Relaxed surfaces of ThSi2 (I41/amd)

Miller indices refer to the conventional cell with roughly a = 4.1 Å, c = 14.4 Å. A slab's termination, or an adsorbate's site, needn't be the most stable one. Unless it was free, the lattice is the bulk crystal's, which may come from another functional.

A (001) slab (8 Si and 4 Th atoms), relaxed in r2SCAN:
12
Lattice="4.1321 0 0 0 4.1321 0 0 0 28.8409" pbc="T T F"
Si 0 0 7.974
Th 2.066 2.066 9.012
Si 0 0 10.259
Si 0 2.066 11.392
Th 2.066 0 12.653
Si 0 2.066 13.793
Si 2.066 2.066 15.048
Th 0 0 16.188
Si 2.066 2.066 17.448
Si 2.066 0 18.582
Th 0 2.066 19.829
Si 2.066 0 20.867

A (103) slab (20 Si and 10 Th atoms), relaxed in r2SCAN:
30
Lattice="4.1321 0 0 -2.066 9.5098 0 0 0 30.5071" pbc="T T F"
Si 2.066 9.037 7.962
Si 0.001 3.672 8.613
Th 0.001 6.888 8.758
Si 2.067 4.611 9.27
Th 2.065 1.391 9.381
Si 2.068 8.646 10.237
Si 2.068 6.363 10.933
Si 0 1.005 11.712
Th -0.002 4.166 11.787
Si 2.067 1.906 12.482
Th 0.002 8.271 12.526
Si 2.064 5.996 13.288
Si 2.065 3.734 14.086
Th 0.001 1.463 14.825
Si 2.066 7.809 14.87
Si 0 8.727 15.638
Th -0.001 5.564 15.682
Si 2.067 3.293 16.421
Si 2.068 1.03 17.219
Si 2.065 5.121 18.025
Th 2.064 8.265 17.981
Th 0.002 2.86 18.72
Si 0 6.021 18.795
Si 2.064 0.663 19.574
Si -0.002 7.89 20.27
Th 2.067 5.635 21.126
Si 2.065 2.415 21.237
Th -0.001 0.139 21.749
Si -0.001 3.355 21.894
Si 0 7.499 22.545

A (112) slab (20 Si and 10 Th atoms), relaxed in r2SCAN:
30
Lattice="5.8436 0 0 0 7.7818 0 0 0 27.3541" pbc="T T F"
Si 4.321 1.692 7.754
Si 0.061 5.582 7.754
Th 1.448 2.798 8.419
Th 2.935 6.688 8.419
Si 0.021 0.04 8.584
Si 4.362 3.931 8.584
Si 1.412 0.569 10.512
Si 2.971 4.46 10.512
Th 4.371 1.705 10.987
Th 0.012 5.596 10.987
Si 1.478 2.811 11.415
Si 2.905 6.702 11.415
Si 0.006 3.375 13.209
Si 4.377 7.266 13.209
Th 1.453 0.6 13.677
Th 2.929 4.491 13.677
Si 4.377 1.715 14.145
Si 0.006 5.606 14.145
Si 2.905 2.28 15.939
Si 1.478 6.17 15.939
Th 0.012 3.385 16.367
Th 4.371 7.276 16.367
Si 1.412 0.63 16.843
Si 2.971 4.521 16.843
Si 0.021 1.16 18.77
Si 4.362 5.051 18.77
Th 2.935 2.293 18.935
Th 1.448 6.184 18.935
Si 0.061 3.399 19.6
Si 4.321 7.29 19.6

A (105) slab (20 Si and 10 Th atoms), relaxed in r2SCAN:
30
Lattice="4.1321 0 0 -2.066 12.5989 0 0 0 26.0691" pbc="T T F"
Si 0.002 4.791 7.841
Si 0 0.178 8.222
Th 2.066 2.483 8.284
Si 2.066 10.302 8.451
Si 2.069 5.618 8.662
Th 0.001 7.97 8.779
Si 0.001 1.379 10.243
Th 0 11.669 10.393
Si 2.067 9.29 10.602
Si 2.067 6.883 10.752
Th 0 4.496 11.016
Si 2.066 2.1 11.187
Si 2.066 10.618 12.576
Th 0.001 8.261 12.713
Si 2.066 5.872 12.925
Si 2.066 3.497 13.144
Th -0.001 1.108 13.356
Si 0 11.35 13.493
Si 2.066 7.269 14.882
Th 0 4.873 15.053
Si 2.065 2.486 15.317
Si 2.065 0.079 15.468
Th 2.066 10.299 15.676
Si -0.001 7.99 15.826
Th -0.001 1.399 17.29
Si 2.063 3.751 17.408
Si 0 11.666 17.618
Th 2.066 6.887 17.785
Si 0 9.191 17.847
Si -0.002 4.578 18.228

A (107) slab (24 Si and 12 Th atoms), relaxed in r2SCAN:
36
Lattice="4.1321 0 0 -2.066 16.1609 0 0 0 25.6071" pbc="T T F"
Si 2.066 4.585 7.935
Si 2.066 9.206 8.147
Th 0 6.84 8.221
Si 2.066 11.615 8.302
Si 0 0.023 8.613
Th 0 13.861 8.729
Si 2.066 0.696 9.565
Th 0 3.06 9.688
Si 2.066 5.515 10.049
Si 2.066 7.905 10.13
Th 0 10.228 10.28
Si 2.066 12.514 10.496
Si 0 13.085 11.574
Si 2.066 1.603 11.751
Th 2.066 15.459 11.756
Si 2.066 3.981 11.87
Th 0 6.472 12.116
Si 2.066 8.801 12.305
Si 0 9.382 13.302
Th 2.066 11.711 13.491
Si 0 14.202 13.737
Si 2.066 0.419 13.856
Th 0 2.724 13.851
Si 2.066 5.097 14.033
Si 0 5.669 15.111
Th 2.066 7.955 15.328
Si 0 10.278 15.478
Si 0 12.667 15.558
Th 2.066 15.122 15.919
Si 2.066 1.326 16.042
Th 2.066 4.322 16.878
Si 0 1.999 16.994
Si 0 6.567 17.305
Th 2.066 11.343 17.386
Si 0 8.977 17.46
Si 0 13.597 17.673

A (110) slab (40 Si and 20 Th atoms), relaxed in r2SCAN:
60
Lattice="5.8436 0 0 0 14.4249 0 0 0 30.229" pbc="T T F"
Si 1.403 2.438 7.818
Si 1.519 4.774 7.818
Th 4.383 3.606 8.09
Si 2.951 1.195 9.199
Si 5.814 6.018 9.199
Si 5.774 8.388 9.185
Si 2.991 13.249 9.185
Th 0.011 0.095 9.425
Th 2.911 7.117 9.425
Si 1.476 9.609 10.541
Si 1.446 12.029 10.541
Si 4.338 2.392 10.807
Th 1.461 3.606 10.828
Si 4.428 4.82 10.807
Th 4.383 10.819 10.752
Th 2.933 0.013 12.211
Si 5.833 1.187 12.23
Si 2.933 6.026 12.23
Th 5.832 7.2 12.211
Si 2.862 8.439 12.153
Si 0.059 13.198 12.153
Si 4.369 9.615 13.591
Th 1.461 10.819 13.594
Si 4.396 12.022 13.591
Si 1.446 2.392 13.705
Th 4.383 3.606 13.713
Si 1.476 4.82 13.705
Th 5.835 0 15.115
Th 2.931 7.212 15.115
Si 5.837 8.418 15.078
Si 2.929 13.219 15.078
Si 2.929 1.206 15.151
Si 5.837 6.007 15.151
Si 1.476 9.605 16.524
Th 4.383 10.819 16.516
Si 1.446 12.033 16.524
Si 4.396 2.403 16.638
Th 1.461 3.606 16.635
Si 4.369 4.81 16.638
Th 5.832 7.225 18.018
Si 2.933 8.399 17.999
Si 5.833 13.238 17.999
Th 2.933 14.412 18.018
Si 0.059 1.227 18.076
Si 2.862 5.986 18.076
Si 4.428 9.605 19.422
Th 1.461 10.819 19.401
Si 4.338 12.033 19.422
Th 4.383 3.606 19.477
Si 1.446 2.396 19.688
Si 1.476 4.816 19.688
Th 2.911 7.308 20.804
Th 0.011 14.33 20.804
Si 2.991 1.175 21.044
Si 5.774 6.037 21.044
Si 5.814 8.407 21.03
Si 2.951 13.23 21.03
Th 4.383 10.819 22.139
Si 1.519 9.651 22.411
Si 1.403 11.987 22.411
